Relaxed structures: Pm-3m CoAl(110) on P63/mmc Er(0001)

8 cells of CoAl(110) on 8 of Er(0001), with [1-11] along [5-4-10]; the film is strained by +1.9% and −3.5% in the plane and +0.5% along its normal. The learned potential PET-MAD placed the film on the substrate, for up to three pairs of terminations. DFT then relaxed up to 6 Å on each side of the interface, with the rest of the substrate held and the rest of the film rigid, and the same atoms of each slab alone.

The interface (48 Al, 48 Co and 40 Er atoms), relaxed in r2SCAN+rVV10:
136
Lattice="-1.7842 9.2712 0 -8.9212 -3.0904 0 0 0 38.4" pbc="T T F"
Er -7.136 -2.074 7.165
Er -8.921 1.017 7.165
Er -5.352 1.017 7.165
Er -1.784 1.017 7.165
Er -7.136 4.107 7.165
Er -3.568 4.107 7.165
Er -5.352 7.197 7.165
Er -1.784 7.197 7.165
Er -8.921 -1.033 9.938
Er -5.352 -1.033 9.938
Er -7.136 2.057 9.938
Er -3.568 2.057 9.938
Er -8.921 5.148 9.938
Er -5.352 5.148 9.938
Er -1.784 5.148 9.938
Er -3.568 8.238 9.938
Er -7.137 -2.06 12.827
Er -8.921 1.03 12.827
Er -5.353 1.03 12.827
Er -1.784 1.03 12.827
Er -7.137 4.12 12.827
Er -3.568 4.12 12.827
Er -5.353 7.211 12.827
Er -1.784 7.211 12.827
Er -3.551 2.048 15.548
Er -5.328 5.121 15.534
Er -3.557 8.238 15.548
Er -8.908 -0.997 15.635
Er -5.326 -1.041 15.602
Er -7.103 2.051 15.641
Er -8.908 5.165 15.628
Er -1.781 5.178 15.594
Er -1.785 1.047 18.346
Er -3.553 4.021 18.362
Er -1.863 7.31 18.445
Er -5.273 0.917 18.498
Er -9.002 1.106 18.484
Er -5.238 7.044 18.461
Er -7.257 -1.995 18.566
Er -7.077 4.088 18.565
Co -2.725 2.628 20.836
Co -3.607 7.267 20.837
Al -9.203 -0.871 20.906
Al -5.16 3.018 20.92
Co -5.642 5.345 20.854
Co -10.507 6.074 20.878
Co -6.707 -1.212 20.988
Co -4.719 0.692 21.024
Al -7.174 1.075 20.953
Co -9.629 1.47 21.001
Co -7.656 3.357 20.993
Al -3.132 4.985 21.035
Al -8.073 5.704 20.998
Al -2.302 0.276 21.056
Al -10.035 3.765 21.122
Al -6.111 7.667 21.092
Al -7.753 -2.208 22.938
Al -1.726 3.574 22.939
Al -6.605 4.362 22.938
Al -4.612 6.295 22.935
Al -2.611 8.222 22.948
Al -5.733 -0.265 23.001
Co -8.193 0.107 22.996
Co -1.261 1.268 23.012
Al -3.705 1.674 22.952
Co -6.166 2.047 22.998
Al -8.627 2.415 23.004
Co -4.171 3.979 23.004
Co -9.065 4.754 23.043
Co -7.075 6.672 23.032
Co -3.27 -0.663 23.054
Co -2.171 5.907 23.058
Co -6.737 -1.243 24.992
Al -9.184 -0.853 24.994
Al -2.263 0.307 25.006
Co -4.72 0.694 24.997
Al -7.179 1.077 24.994
Co -9.638 1.459 24.998
Co -2.717 2.623 24.99
Al -5.171 3.008 24.993
Co -7.619 3.397 24.992
Al -10.081 3.782 25.014
Al -3.173 4.937 25.005
Co -5.62 5.325 24.985
Al -8.069 5.713 25.012
Co -10.52 6.1 24.99
Co -3.612 7.257 24.994
Al -6.061 7.642 25.012
Al -7.736 -2.207 27.006
Co -3.275 -0.661 26.994
Al -5.729 -0.276 27.006
Co -8.182 0.111 26.994
Co -1.268 1.27 26.994
Al -3.722 1.656 27.006
Co -6.175 2.043 26.994
Al -8.628 2.428 27.006
Al -1.714 3.587 27.006
Co -4.167 3.974 26.994
Al -6.621 4.36 27.006
Co -9.074 4.747 26.994
Co -2.16 5.906 26.994
Al -4.614 6.291 27.006
Co -7.067 6.678 26.994
Al -2.607 8.223 27.006
Co -6.732 -1.241 28.961
Al -9.185 -0.854 29.002
Al -2.271 0.304 29.002
Co -4.725 0.691 28.961
Al -7.178 1.077 29.002
Co -9.631 1.463 28.961
Co -2.717 2.622 28.961
Al -5.171 3.009 29.002
Co -7.624 3.395 28.961
Al -10.077 3.781 29.002
Al -3.163 4.94 29.002
Co -5.617 5.326 28.961
Al -8.07 5.713 29.002
Co -10.523 6.099 28.961
Co -3.61 7.258 28.961
Al -6.063 7.644 29.002
Co -3.274 -0.66 30.9
Co -8.18 0.112 30.9
Co -1.266 1.271 30.9
Co -6.173 2.044 30.9
Co -4.166 3.975 30.9
Co -9.072 4.748 30.9
Co -2.159 5.907 30.9
Co -7.065 6.679 30.9
Al -7.736 -2.203 31.073
Al -5.728 -0.272 31.073
Al -3.721 1.66 31.073
Al -8.628 2.432 31.073
Al -1.714 3.591 31.073
Al -6.621 4.364 31.073
Al -4.613 6.295 31.073
Al -2.606 8.227 31.073

The strained slab of Pm-3m CoAl(110) alone (48 Al and 48 Co atoms), relaxed in r2SCAN+rVV10:
96
Lattice="-1.7842 9.2712 0 -8.9212 -3.0904 0 0 0 24" pbc="T T F"
Al -9.186 -0.86 6.877
Al -2.272 0.299 6.877
Al -7.179 1.072 6.877
Al -5.172 3.003 6.877
Al -10.078 3.776 6.877
Al -3.164 4.935 6.877
Al -8.071 5.708 6.877
Al -6.064 7.639 6.877
Co -6.733 -1.246 7.079
Co -4.725 0.686 7.079
Co -9.632 1.458 7.079
Co -2.718 2.617 7.079
Co -7.625 3.39 7.079
Co -5.617 5.321 7.079
Co -10.524 6.094 7.079
Co -3.61 7.253 7.079
Al -7.736 -2.212 8.984
Co -3.276 -0.667 9.01
Al -5.729 -0.281 8.984
Co -8.182 0.106 9.01
Co -1.269 1.265 9.01
Al -3.722 1.651 8.984
Co -6.175 2.037 9.01
Al -8.629 2.424 8.984
Al -1.715 3.583 8.984
Co -4.168 3.969 9.01
Al -6.621 4.355 8.984
Co -9.075 4.741 9.01
Co -2.161 5.9 9.01
Al -4.614 6.287 8.984
Co -7.067 6.673 9.01
Al -2.607 8.218 8.984
Co -6.733 -1.247 10.999
Al -9.186 -0.86 10.986
Al -2.272 0.299 10.986
Co -4.726 0.685 10.999
Al -7.179 1.071 10.986
Co -9.632 1.458 10.999
Co -2.718 2.616 10.999
Al -5.172 3.003 10.986
Co -7.625 3.389 10.999
Al -10.078 3.775 10.986
Al -3.164 4.934 10.986
Co -5.618 5.321 10.999
Al -8.071 5.707 10.986
Co -10.524 6.093 10.999
Co -3.611 7.252 10.999
Al -6.064 7.638 10.986
Al -7.737 -2.213 13.001
Co -3.276 -0.667 12.989
Al -5.73 -0.282 13.001
Co -8.182 0.105 12.989
Co -1.268 1.264 12.989
Al -3.722 1.65 13.001
Co -6.175 2.037 12.989
Al -8.629 2.423 13.001
Al -1.715 3.581 13.001
Co -4.168 3.968 12.989
Al -6.622 4.354 13.001
Co -9.075 4.741 12.989
Co -2.161 5.9 12.989
Al -4.615 6.286 13.001
Co -7.067 6.672 12.989
Al -2.607 8.217 13.001
Co -6.733 -1.246 14.956
Al -9.186 -0.86 14.997
Al -2.272 0.299 14.997
Co -4.725 0.685 14.956
Al -7.179 1.071 14.997
Co -9.632 1.457 14.956
Co -2.718 2.616 14.956
Al -5.171 3.003 14.997
Co -7.625 3.389 14.956
Al -10.078 3.775 14.997
Al -3.164 4.934 14.997
Co -5.617 5.32 14.956
Al -8.071 5.707 14.997
Co -10.524 6.093 14.956
Co -3.61 7.252 14.956
Al -6.063 7.638 14.997
Co -3.274 -0.666 16.894
Co -8.181 0.106 16.894
Co -1.267 1.265 16.894
Co -6.174 2.038 16.894
Co -4.167 3.969 16.894
Co -9.073 4.742 16.894
Co -2.159 5.901 16.894
Co -7.066 6.673 16.894
Al -7.736 -2.209 17.068
Al -5.729 -0.278 17.068
Al -3.722 1.654 17.068
Al -8.629 2.426 17.068
Al -1.715 3.585 17.068
Al -6.621 4.358 17.068
Al -4.614 6.289 17.068
Al -2.607 8.221 17.068
